Relaxed structures from a DFT study of the gas-phase reaction HfCp2Cl2 + cyclo[NHSiH2NHSiH2] → Hf(NHSiH2NHSiH2(cyclo[CHCHCHCHCH]))CpCl2; second reactant: a molecular model of a silazane ring of two Si, surface modeled: silicon nitride

They can include metastable forms and fragments. Learned potentials proposed many of the starting structures.

A free molecule (10 C, 2 Cl, 16 H, 1 Hf, 2 N and 2 Si atoms, singlet), relaxed in ωB97X-D3(BJ):
33
pbc="F F F"
Hf 0.771 1.946 0.903
C -0.105 0.009 2.241
H -0.124 -0.986 1.8
C -1.141 0.977 2.169
H -2.089 0.866 1.643
C -0.713 2.123 2.882
H -1.266 3.056 2.988
C 0.583 1.859 3.4
H 1.196 2.556 3.968
C 0.957 0.553 3.005
H 1.91 0.067 3.214
Cl 2.67 0.697 0.056
Cl 2.086 3.865 1.461
N -0.471 3.173 -0.243
H -0.62 4.164 -0.137
Si -1.233 2.146 -1.333
H -2.626 1.713 -1.024
H -1.178 2.523 -2.77
N -0.209 0.737 -0.996
H 0.63 0.748 -1.574
Si -0.887 -0.889 -1.041
H -1.883 -0.968 0.053
H -1.556 -1.121 -2.341
C 0.484 -2.171 -0.848
H 1.028 -2 0.091
C 1.277 -2.047 -2.105
H 1.997 -1.249 -2.295
C 0.928 -3.061 -2.943
H 1.302 -3.211 -3.957
C -0.03 -3.928 -2.27
H -0.485 -4.818 -2.711
C -0.265 -3.45 -1.018
H -0.934 -3.878 -0.269
